Relaxed structures from a DFT study of the gas-phase ligand exchange TiI4 + AlH(CH3)2 → TiHI3 + Al(CH3)2I

They can include metastable forms and fragments. Learned potentials proposed many of the starting structures.

An intermediate (1 Al, 2 C, 7 H, 4 I and 1 Ti atoms, singlet), relaxed in ωB97X-D3(BJ):
15
pbc="F F F"
Ti 0.813 -2.067 0.906
I -0.121 -0.057 2.407
I -0.778 -3.51 -0.376
I 1.25 -3.404 3.019
I 3.073 -1.895 -0.155
Al -0.264 0.645 -0.123
C 1.111 1.969 -0.492
H 0.828 2.964 -0.11
H 1.282 2.072 -1.578
H 2.072 1.692 -0.029
C -2.125 0.621 -0.684
H -2.648 -0.273 -0.308
H -2.669 1.508 -0.318
H -2.209 0.618 -1.785
H 0.388 -0.882 -0.375
